Relaxed structures: R-3m RbTbS2(0001) on P-3m1 MgI2(0001)

2 cells of RbTbS2(0001) on 2 of MgI2(0001), with [11-20] along [11-20]; the film is strained by +2.3% and +2.3% in the plane and −1.5% along its normal. The learned potential PET-MAD placed the film on the substrate, for up to three pairs of terminations. DFT then relaxed up to 6 Å on each side of the interface, with the rest of the substrate held and the rest of the film rigid, and the same atoms of each slab alone.

The interface (12 I, 6 Mg, 6 Rb, 12 S and 6 Tb atoms), relaxed in r2SCAN+rVV10:
42
Lattice="4.1553 0 0 0 7.1972 0 0 0 56" pbc="T T F"
I 2.075 1.196 7.112
I 4.152 4.794 7.112
Mg 2.073 3.593 8.765
Mg 4.15 7.192 8.765
I 4.151 2.395 10.426
I 2.073 5.993 10.426
I 2.078 1.2 13.946
I 0 4.798 13.946
Mg 0 0 15.612
Mg 2.078 3.599 15.612
I 0 2.399 17.278
I 2.078 5.998 17.278
I 2.081 1.19 20.76
I 0.003 4.782 20.778
Mg 0.004 7.195 22.416
Mg 2.081 3.574 22.454
I 0.004 2.369 24.117
I 2.081 6 24.096
Rb 0.006 4.783 27.127
S 0.006 2.408 29.093
S 2.083 5.992 29.072
Tb 0.006 0.032 30.497
Tb 2.084 3.574 30.546
S 2.084 1.184 31.963
S 0.006 4.816 31.963
Rb 0.006 2.4 34.268
Rb 2.084 5.998 34.268
S 0.005 0.002 36.575
S 2.083 3.601 36.575
Tb 2.084 1.2 38.017
Tb 0.006 4.798 38.017
S 0.006 2.4 39.46
S 2.084 5.999 39.46
Rb 0.006 0.001 41.765
Rb 2.084 3.599 41.765
S 2.081 1.221 44.055
S 0.004 4.779 44.053
Tb 0.002 2.379 45.522
Tb 2.079 6.025 45.466
S 2.082 3.618 46.937
S 0.006 7.183 46.899
Rb 0.005 4.834 48.945

The strained slab of R-3m RbTbS2(0001) alone (6 Rb, 12 S and 6 Tb atoms), relaxed in r2SCAN+rVV10:
24
Lattice="4.1553 0 0 0 7.1972 0 0 0 35.84" pbc="T T F"
Rb 0.009 4.761 7.014
S 0.008 2.405 9.008
S 2.086 5.975 8.97
Tb 0.008 0.022 10.4
Tb 2.086 3.566 10.457
S 2.086 1.172 11.867
S 0.008 4.812 11.872
Rb 0.008 2.394 14.172
Rb 2.086 5.993 14.172
S 2.085 3.595 16.478
S 0.008 7.194 16.478
Tb 2.086 1.194 17.921
Tb 0.009 4.793 17.921
S 0.009 2.394 19.363
S 2.086 5.993 19.363
Rb 2.086 3.594 21.668
Rb 0.008 7.192 21.668
S 2.084 1.215 23.959
S 0.006 4.773 23.957
Tb 0.004 2.373 25.426
Tb 2.081 6.019 25.37
S 2.084 3.612 26.84
S 0.008 7.177 26.802
Rb 0.007 4.828 28.848
